Relaxed surfaces of Ti2Si3Ge (Amm2)

Miller indices refer to the conventional cell with roughly a = 3.6 Å, b = 3.6 Å, c = 13.7 Å. A slab's termination, or an adsorbate's site, needn't be the most stable one. Unless it was free, the lattice is the bulk crystal's, which may come from another functional.

A (113) slab (4 Ge, 12 Si and 8 Ti atoms), relaxed in RPBE with the first 12 atoms held:
24
Lattice="5.1251 0 0 -1.306 7.9315 0 0 0 21.7748" pbc="T T F"
Si 1.273 1.316 9.591
Ti 3.819 6.69 9.639
Si -0.016 4.278 9.768
Ge 2.546 4.274 9.766
Ti 3.836 1.862 9.894
Si 1.257 7.236 9.942
Si 3.852 0.074 11.833
Ti 1.273 5.448 11.881
Ge 0 3.033 12.007
Si 2.563 3.037 12.01
Ti 1.29 0.62 12.136
Si 3.836 5.994 12.183
Si 3.781 2.567 7.249
Ge -0.062 5.489 7.317
Si 0.015 0.627 7.534
Si 2.49 5.558 7.468
Ti 2.597 0.067 7.568
Ti 1.236 3.065 7.752
Ti 3.847 4.245 14.025
Si -0.038 6.685 14.24
Ti 2.513 7.243 14.206
Si -0.056 1.777 14.303
Ge 2.525 1.802 14.465
Si 1.31 4.739 14.526

A (113) slab (4 Ge, 12 Si and 8 Ti atoms), relaxed in RPBE with the first 12 atoms held:
24
Lattice="5.1251 0 0 -1.306 7.9315 0 0 0 21.7748" pbc="T T F"
Si 3.781 2.567 5.999
Ge -0.062 5.489 6.067
Si 2.49 5.558 6.218
Ti 2.597 0.067 6.318
Si 0.015 0.627 6.284
Ti 1.236 3.065 6.502
Si 1.273 1.316 8.341
Ti 3.819 6.69 8.389
Si -0.016 4.278 8.518
Ge 2.546 4.274 8.516
Ti 3.836 1.862 8.644
Si 1.257 7.236 8.692
Si 3.833 0.161 10.589
Ti 1.234 5.482 10.667
Ge -0.026 3.021 10.801
Ti 1.275 0.593 10.865
Si 2.528 2.997 10.903
Si 3.829 6.072 10.925
Ti 3.841 4.281 12.785
Ti 2.497 7.254 12.947
Si -0.053 6.725 13.001
Si -0.078 1.765 13.092
Ge 2.493 1.783 13.294
Si 1.295 4.779 13.304

A (113) slab with H added as an adsorbate (4 Ge, 1 H, 12 Si and 8 Ti atoms), relaxed in RPBE with the first 12 atoms held:
25
Lattice="5.1251 0 0 -1.306 7.9315 0 0 0 21.7748" pbc="T T F"
Si 3.781 2.567 5.999
Ge -0.062 5.489 6.067
Si 2.49 5.558 6.218
Ti 2.597 0.067 6.318
Si 0.015 0.627 6.284
Ti 1.236 3.065 6.502
Si 1.273 1.316 8.341
Ti 3.819 6.69 8.389
Si -0.016 4.278 8.518
Ge 2.546 4.274 8.516
Ti 3.836 1.862 8.644
Si 1.257 7.236 8.692
Si 3.827 0.136 10.596
Ti 1.255 5.48 10.67
Ge -0.021 3.038 10.755
Ti 1.257 0.606 10.893
Si 2.538 3 10.901
Si 3.848 6.065 10.922
Ti 3.89 4.27 12.792
Si 0.001 6.695 12.969
Ti 2.579 7.318 13.008
Si -0.026 1.805 13.123
Ge 2.512 1.804 13.213
Si 1.37 4.804 13.322
H 4.944 0.577 14.207

A (113) slab with H added as an adsorbate (4 Ge, 1 H, 12 Si and 8 Ti atoms), relaxed in RPBE with the first 12 atoms held:
25
Lattice="5.1251 0 0 -1.306 7.9315 0 0 0 21.7748" pbc="T T F"
Si 3.781 2.567 5.999
Ge -0.062 5.489 6.067
Si 2.49 5.558 6.218
Ti 2.597 0.067 6.318
Si 0.015 0.627 6.284
Ti 1.236 3.065 6.502
Si 1.273 1.316 8.341
Ti 3.819 6.69 8.389
Si -0.016 4.278 8.518
Ge 2.546 4.274 8.516
Ti 3.836 1.862 8.644
Si 1.257 7.236 8.692
Si 3.835 0.152 10.586
Ti 1.243 5.48 10.668
Ti 1.278 0.598 10.847
Ge -0.018 3.017 10.813
Si 2.54 2.984 10.876
Si 3.837 6.074 10.939
Ti 3.74 4.286 12.802
Si -0.03 6.774 12.996
Ti 2.527 7.275 12.961
Si -0.086 1.743 13.115
Si 1.204 4.665 13.211
Ge 2.466 1.775 13.301
H 2.536 5.517 13.933

A (113) slab with H added as an adsorbate (4 Ge, 1 H, 12 Si and 8 Ti atoms), relaxed in RPBE with the first 12 atoms held:
25
Lattice="5.1251 0 0 -1.306 7.9315 0 0 0 21.7748" pbc="T T F"
Si 1.31 4.739 5.999
Ge 2.525 1.802 6.06
Si -0.056 1.777 6.222
Si -0.038 6.685 6.284
Ti 2.513 7.243 6.319
Ti 3.847 4.245 6.5
Si 3.836 5.994 8.341
Ti 1.29 0.62 8.389
Ge 0 3.033 8.518
Si 2.563 3.037 8.515
Ti 1.273 5.448 8.644
Si 3.852 0.074 8.692
Si 1.25 7.171 10.591
Ti 3.871 1.831 10.668
Ge 2.573 4.254 10.76
Si 1.292 1.271 10.916
Si 0 4.344 10.874
Ti 3.811 6.72 10.889
Ti 1.288 3.062 12.789
Ti 2.673 0.024 12.994
Si 0.076 0.631 12.959
Si 2.514 5.544 13.083
Ge -0.068 5.475 13.235
Si 3.834 2.535 13.323
H 2.343 6.733 14.198
